Relaxed structures: P63/mmc ZrNi3(10-11) on R-3m Th3N4(0001)

2 cells of ZrNi3(10-11) on 5 of Th3N4(0001), with [11-2-3] along [10-10]; the film is strained by +3.3% and −3.9% in the plane and +0.4% along its normal. The learned potential PET-MAD placed the film on the substrate, for up to three pairs of terminations. DFT then relaxed up to 6 Å on each side of the interface, with the rest of the substrate held and the rest of the film rigid, and the same atoms of each slab alone.

The strained slab of P63/mmc ZrNi3(10-11) alone (48 Ni and 16 Zr atoms), relaxed in r2SCAN+rVV10:
64
Lattice="0 6.7065 0 -9.68 -3.3533 0 0 0 25.6" pbc="T T F"
Ni -2.851 -0.685 7.048
Ni -7.691 0.992 7.048
Ni -5.141 0.108 7.051
Ni -0.301 5.138 7.051
Zr -7.205 -1.417 7.807
Zr -2.365 3.613 7.807
Ni -9.539 -0.358 8.047
Ni -4.699 4.672 8.047
Zr -0.917 0.543 8.332
Zr -5.757 2.22 8.332
Ni -3.386 1.273 8.397
Ni -8.226 2.949 8.397
Ni -2.963 -1.016 9.412
Ni -5.317 -0.173 9.435
Ni -7.803 0.66 9.412
Ni -0.477 4.857 9.435
Ni -8.784 -1.679 9.959
Ni -1.412 2.485 9.978
Ni -3.944 3.351 9.959
Ni -6.252 4.162 9.978
Ni -1.01 0.234 11.023
Zr -3.462 0.986 10.992
Ni -5.851 1.91 11.023
Zr -8.302 2.662 10.992
Ni -4.519 -1.48 11.401
Ni -9.359 0.196 11.401
Zr -6.905 -0.553 11.525
Zr -2.065 4.477 11.525
Ni -8.978 -2.05 12.488
Ni -1.57 2.1 12.512
Ni -4.138 2.98 12.488
Ni -6.41 3.777 12.512
Ni -2.524 -0.239 13.115
Ni -5.09 0.639 13.089
Ni -7.364 1.438 13.115
Ni -0.25 5.669 13.089
Zr -9.442 -0.058 14.075
Zr -4.602 4.972 14.075
Ni -6.988 -0.815 14.178
Ni -2.148 4.215 14.178
Ni -0.807 0.824 14.574
Zr -3.193 1.749 14.601
Ni -5.647 2.501 14.574
Zr -8.033 3.425 14.601
Ni -2.72 -0.627 15.634
Ni -5.267 0.247 15.61
Ni -7.56 1.05 15.634
Ni -0.427 5.276 15.61
Ni -6.188 -2.142 16.155
Ni -8.56 -1.301 16.176
Ni -1.348 2.888 16.155
Ni -3.72 3.729 16.176
Ni -3.277 1.489 17.196
Ni -8.117 3.166 17.196
Zr -0.923 0.503 17.288
Zr -5.763 2.179 17.288
Ni -6.809 -0.305 17.538
Ni -1.968 4.725 17.538
Zr -4.302 -0.905 17.735
Zr -9.142 0.771 17.735
Ni -8.668 -1.617 18.572
Ni -1.493 2.608 18.568
Ni -3.827 3.413 18.572
Ni -6.333 4.284 18.568

The interface (40 N, 48 Ni, 30 Th and 16 Zr atoms), relaxed in r2SCAN+rVV10:
134
Lattice="0 6.7065 0 -9.68 -3.3533 0 0 0 43.2" pbc="T T F"
N -7.761 -2.251 7.084
N -5.825 1.102 7.084
N -1.953 1.102 7.084
N -3.889 4.456 7.084
N -0.017 4.456 7.084
Th -5.825 -1.135 7.655
Th -7.761 2.219 7.655
Th -3.889 2.219 7.655
Th -0.017 2.219 7.655
Th -1.953 5.572 7.655
N -7.739 -0.002 9.478
N -3.867 -0.002 9.478
N -9.675 3.352 9.478
N -5.803 3.352 9.478
N -1.931 3.352 9.478
Th -7.758 -2.248 10.688
Th -5.822 1.105 10.688
Th -1.951 1.105 10.688
Th -3.886 4.459 10.688
Th -0.015 4.458 10.688
N -5.808 -1.118 11.871
N -7.744 2.236 11.871
N -3.872 2.236 11.871
N 0 2.235 11.871
N -1.936 5.589 11.871
Th -7.744 0 13.715
Th -3.872 0 13.715
Th 0 0 13.715
Th -5.808 3.353 13.715
Th -1.936 3.353 13.715
N -7.744 -2.236 14.291
N -5.808 1.118 14.291
N -1.936 1.118 14.291
N -3.872 4.471 14.291
N 0 4.471 14.291
N -7.744 0 16.166
N -3.872 0 16.166
N 0 0 16.166
N -5.808 3.353 16.166
N -1.936 3.353 16.166
Th -7.744 -2.236 16.742
Th -5.808 1.118 16.742
Th -1.936 1.118 16.742
Th -3.872 4.471 16.742
Th 0 4.471 16.742
N -5.808 -1.118 18.586
N -7.744 2.236 18.586
N -3.872 2.236 18.586
N 0 2.236 18.586
N -1.936 5.589 18.586
Th -3.878 0.078 19.721
Th -5.799 3.341 19.715
Th -1.896 3.307 19.724
Th -9.676 3.314 19.789
Th -7.804 0.064 19.941
N -0.126 4.48 20.74
N -1.992 1.079 20.945
N -5.565 1.301 21.022
N -7.62 -2.486 21.107
N -3.968 4.432 21.173
N -7.755 0.101 22.501
Th -2.006 5.468 22.547
Th -5.777 -1.144 22.648
Th -9.638 -1.228 22.892
Th -3.871 2.247 22.866
Th -7.609 2.389 22.882
N -0.031 6.505 23.169
N -1.878 3.279 23.286
N -3.875 0.027 23.465
N -5.606 3.543 24.131
Ni -7.551 0.388 24.548
Ni -5.185 0.304 24.902
Ni -0.471 5.705 24.883
Ni -2.933 -0.378 25.024
Ni -1.691 3.248 25.215
Ni -6.484 -1.878 25.296
Ni -4.02 4.026 25.3
Ni -8.761 -1.282 25.541
Zr -5.959 2.404 26.095
Zr -1.125 0.832 26.385
Ni -3.508 1.743 26.386
Ni -8.319 3.332 26.488
Ni -6.924 -0.04 26.786
Zr -9.319 0.875 26.81
Ni -2.115 5.012 26.78
Zr -4.533 -0.807 27.047
Ni -1.768 2.805 27.825
Ni -4.055 3.532 27.862
Ni -6.602 4.378 27.852
Ni -8.883 -1.48 27.957
Ni -7.53 2.076 28.439
Ni -2.716 0.467 28.468
Ni -5.022 1.256 28.464
Ni -0.14 6.237 28.489
Zr -2.217 4.759 29.436
Zr -7.061 -0.291 29.454
Ni -9.447 0.642 29.531
Ni -4.602 -1.022 29.6
Ni -8.115 -2.76 29.931
Ni -3.274 2.308 29.921
Zr -0.824 1.538 30.002
Zr -5.664 3.215 30.002
Ni -2.901 0.035 30.981
Ni -5.172 0.832 31.006
Ni -7.74 1.712 30.981
Ni -0.332 5.862 31.006
Ni -6.126 -1.502 31.609
Ni -8.695 -0.617 31.587
Ni -1.286 3.528 31.609
Ni -3.855 4.413 31.587
Zr -3.369 2.016 32.578
Zr -8.209 3.693 32.578
Ni -0.908 1.274 32.665
Ni -5.748 2.951 32.665
Ni -4.413 -0.439 33.089
Zr -6.792 0.505 33.074
Ni -9.253 1.238 33.089
Zr -1.951 5.535 33.074
Ni -6.323 -1.887 34.116
Ni -8.86 -1.01 34.096
Ni -1.483 3.143 34.116
Ni -4.02 4.02 34.096
Ni -4.963 1.619 34.733
Ni -0.123 6.649 34.733
Ni -2.482 0.788 34.776
Ni -7.322 2.465 34.776
Ni -6.912 0.197 35.57
Ni -2.071 5.227 35.57
Zr -4.537 -0.739 35.733
Zr -9.377 0.938 35.733
Ni -0.686 1.842 35.988
Ni -5.526 3.519 35.988
Zr -7.889 -2.161 36.167
Zr -3.049 2.869 36.167

The strained slab of P63/mmc ZrNi3(10-11) alone (48 Ni and 16 Zr atoms), relaxed in r2SCAN+rVV10:
64
Lattice="0 6.7065 0 -9.68 -3.3533 0 0 0 25.6" pbc="T T F"
Ni -2.973 -0.524 7.187
Ni -5.387 0.257 7.158
Ni -7.813 1.153 7.187
Ni -0.548 5.285 7.158
Ni -6.45 -1.909 7.698
Ni -8.708 -1.122 7.724
Ni -1.609 3.119 7.698
Ni -3.867 3.907 7.724
Zr -1.076 0.686 8.538
Zr -5.916 2.364 8.539
Ni -3.467 1.616 8.569
Ni -8.307 3.294 8.569
Ni -6.958 -0.033 9.101
Ni -2.119 4.996 9.101
Zr -4.529 -0.843 9.215
Zr -9.369 0.835 9.215
Ni -8.876 -1.566 10.143
Ni -1.776 2.683 10.107
Ni -4.036 3.464 10.144
Ni -6.616 4.36 10.107
Ni -2.691 0.401 10.707
Ni -4.992 1.196 10.745
Ni -7.531 2.078 10.707
Ni -0.152 6.226 10.745
Zr -7.049 -0.313 11.71
Zr -2.209 4.717 11.71
Ni -4.592 -1.057 11.844
Ni -9.432 0.619 11.845
Ni -8.099 -2.767 12.18
Ni -3.259 2.262 12.18
Zr -0.808 1.511 12.262
Zr -5.648 3.188 12.262
Ni -2.885 0.009 13.242
Ni -7.725 1.685 13.242
Ni -5.156 0.805 13.266
Ni -0.316 5.835 13.266
Ni -8.679 -0.644 13.848
Ni -3.839 4.386 13.848
Ni -6.11 -1.528 13.87
Ni -1.27 3.502 13.87
Zr -3.353 1.99 14.839
Zr -8.193 3.666 14.839
Ni -0.892 1.248 14.926
Ni -5.732 2.924 14.926
Ni -4.397 -0.465 15.35
Zr -6.776 0.478 15.335
Ni -9.237 1.211 15.35
Zr -1.935 5.508 15.335
Ni -6.307 -1.913 16.377
Ni -8.844 -1.037 16.357
Ni -1.467 3.116 16.377
Ni -4.004 3.993 16.357
Ni -2.466 0.761 17.037
Ni -4.947 1.593 16.994
Ni -7.306 2.438 17.037
Ni -0.107 6.622 16.994
Ni -6.896 0.17 17.831
Ni -2.055 5.2 17.831
Zr -4.521 -0.765 17.994
Zr -9.361 0.911 17.994
Ni -0.67 1.815 18.249
Ni -5.51 3.492 18.249
Zr -7.873 -2.188 18.428
Zr -3.033 2.842 18.428

The interface (40 N, 48 Ni, 30 Th and 16 Zr atoms), relaxed in r2SCAN+rVV10:
134
Lattice="0 6.7065 0 -9.68 -3.3533 0 0 0 43.2" pbc="T T F"
N -7.761 -2.251 6.907
N -5.825 1.102 6.907
N -1.953 1.102 6.907
N -3.889 4.456 6.907
N -0.017 4.456 6.907
Th -5.825 -1.135 7.478
Th -7.761 2.219 7.478
Th -3.889 2.219 7.478
Th -0.017 2.219 7.478
Th -1.953 5.572 7.478
N -7.739 -0.002 9.3
N -3.867 -0.002 9.3
N -9.675 3.352 9.3
N -5.803 3.352 9.3
N -1.931 3.352 9.3
Th -7.758 -2.248 10.51
Th -5.822 1.105 10.51
Th -1.951 1.105 10.51
Th -3.886 4.459 10.51
Th -0.015 4.458 10.51
N -5.808 -1.118 11.694
N -7.744 2.236 11.694
N -3.872 2.236 11.694
N 0 2.235 11.694
N -1.936 5.589 11.694
Th -7.744 0 13.537
Th -3.872 0 13.537
Th 0 0 13.537
Th -5.808 3.353 13.537
Th -1.936 3.353 13.537
N -7.744 -2.236 14.113
N -5.808 1.118 14.113
N -1.936 1.118 14.113
N -3.872 4.471 14.113
N 0 4.471 14.113
N -7.744 0 15.989
N -3.872 0 15.989
N 0 0 15.989
N -5.808 3.353 15.989
N -1.936 3.353 15.989
Th -7.744 -2.236 16.564
Th -5.808 1.118 16.564
Th -1.936 1.118 16.564
Th -3.872 4.471 16.564
Th 0 4.471 16.564
N -5.808 -1.118 18.408
N -7.744 2.236 18.408
N -3.872 2.236 18.408
N 0 2.236 18.408
N -1.936 5.589 18.408
Th -9.674 -3.317 19.533
Th -7.733 -0.014 19.555
Th -2.004 3.333 19.598
Th -5.824 3.368 19.584
Th -3.819 0.011 19.683
N -1.847 1.1 20.722
N -7.773 -2.217 20.773
N -3.902 4.397 20.813
N -5.859 1.229 20.946
N -0.031 4.524 20.981
Th -9.674 -1.07 22.461
Th -5.858 -1.004 22.466
Th -7.819 2.124 22.537
Th -1.762 5.548 22.579
Th -4.089 2.32 22.748
N -3.749 -0.008 22.931
N -1.988 3.275 23.224
N -9.492 -3.182 23.366
N -6.29 3.577 23.462
N -7.752 -0.208 23.86
Ni -5.116 4.169 24.816
Zr -7.825 -2.228 24.965
Ni -0.774 0.313 25.025
Zr -3.483 -0.374 25.117
Ni -9.046 0.247 25.339
Zr -1.829 2.838 25.37
Zr -6.62 0.968 25.559
Ni -4.269 1.996 25.693
Ni -8.64 2.53 26.447
Ni -1.294 5.134 26.434
Ni -3.747 4.203 26.649
Ni -6.134 3.36 26.74
Ni -9.621 -1.81 27.032
Ni -2.202 0.752 27.086
Ni -7.097 -0.973 27.175
Ni -4.861 -0.182 27.187
Zr -9.164 0.558 28.063
Ni -6.701 1.286 28.208
Zr -4.281 2.196 28.242
Ni -1.856 2.997 28.163
Ni -0.512 6.388 28.538
Ni -5.351 4.68 28.639
Zr -7.79 3.768 28.696
Zr -2.864 5.467 28.697
Ni -0.136 1.942 29.614
Ni -7.275 -0.556 29.68
Ni -4.981 0.224 29.677
Ni -2.388 1.124 29.657
Ni -8.203 1.772 30.28
Ni -5.928 2.571 30.255
Ni -3.363 3.449 30.28
Ni -1.088 4.247 30.255
Ni -7.827 -2.665 31.341
Zr -5.439 -1.754 31.26
Ni -2.988 -0.988 31.341
Zr -0.599 -0.077 31.26
Ni -6.493 0.717 31.672
Ni -1.653 2.394 31.672
Zr -8.872 -0.219 31.8
Zr -4.032 1.457 31.8
Ni -8.398 2.179 32.807
Ni -6.102 2.979 32.772
Ni -3.558 3.855 32.807
Ni -1.262 4.655 32.772
Ni -9.312 -2.245 33.396
Ni -7.05 -1.46 33.37
Ni -4.472 -0.568 33.396
Ni -2.21 0.216 33.37
Zr -6.559 0.938 34.299
Zr -1.719 2.615 34.299
Ni -8.961 0.051 34.414
Ni -4.121 1.727 34.414
Ni -7.618 3.424 34.928
Ni -2.778 5.101 34.928
Zr -5.169 4.167 34.992
Zr -0.329 5.843 34.992
Ni -9.497 -1.79 35.837
Ni -7.215 -0.983 35.82
Ni -4.657 -0.113 35.837
Ni -2.375 0.693 35.82
Ni -8.092 1.297 36.312
Ni -5.735 2.046 36.348
Ni -3.252 2.973 36.312
Ni -0.895 3.723 36.348

The strained slab of P63/mmc ZrNi3(10-11) alone (48 Ni and 16 Zr atoms), relaxed in r2SCAN+rVV10:
64
Lattice="0 6.7065 0 -9.68 -3.3533 0 0 0 25.6" pbc="T T F"
Zr -8.078 -2.048 7.16
Zr -3.238 -0.372 7.16
Ni -5.618 -1.341 7.316
Ni -0.778 0.336 7.316
Zr -6.612 1.066 7.626
Zr -1.772 2.743 7.626
Ni -9.08 0.347 7.771
Ni -4.24 2.023 7.771
Ni -8.677 2.607 8.554
Ni -6.162 3.451 8.598
Ni -3.837 4.284 8.554
Ni -1.322 5.128 8.598
Ni -9.652 -1.754 9.221
Ni -7.132 -0.885 9.235
Ni -4.812 -0.077 9.221
Ni -2.292 0.791 9.235
Ni -6.718 1.362 10.244
Ni -1.878 3.039 10.244
Zr -9.184 0.637 10.269
Zr -4.344 2.314 10.269
Ni -5.396 4.764 10.66
Ni -0.556 6.44 10.66
Zr -7.771 3.814 10.762
Zr -2.931 5.491 10.762
Ni -7.288 -0.496 11.746
Ni -5.008 0.297 11.724
Ni -2.448 1.181 11.746
Ni -0.168 1.974 11.724
Ni -5.966 2.636 12.336
Ni -1.126 4.312 12.336
Ni -8.24 1.838 12.361
Ni -3.4 3.514 12.361
Zr -5.477 -1.689 13.341
Zr -0.637 -0.012 13.341
Ni -7.865 -2.6 13.422
Ni -3.025 -0.923 13.422
Ni -6.53 0.782 13.753
Ni -1.69 2.459 13.753
Zr -8.909 -0.154 13.882
Zr -4.069 1.522 13.882
Ni -8.436 2.244 14.888
Ni -6.14 3.044 14.853
Ni -3.596 3.92 14.888
Ni -1.3 4.72 14.853
Ni -9.35 -2.18 15.477
Ni -7.087 -1.395 15.451
Ni -4.51 -0.503 15.477
Ni -2.247 0.281 15.451
Zr -6.597 1.003 16.38
Zr -1.757 2.68 16.38
Ni -8.999 0.116 16.495
Ni -4.159 1.792 16.495
Ni -7.656 3.489 17.01
Ni -2.816 5.166 17.01
Zr -5.207 4.231 17.073
Zr -0.367 5.908 17.073
Ni -9.535 -1.725 17.919
Ni -7.252 -0.918 17.901
Ni -4.695 -0.048 17.919
Ni -2.412 0.758 17.901
Ni -8.129 1.362 18.393
Ni -5.773 2.111 18.429
Ni -3.289 3.038 18.393
Ni -0.933 3.788 18.429
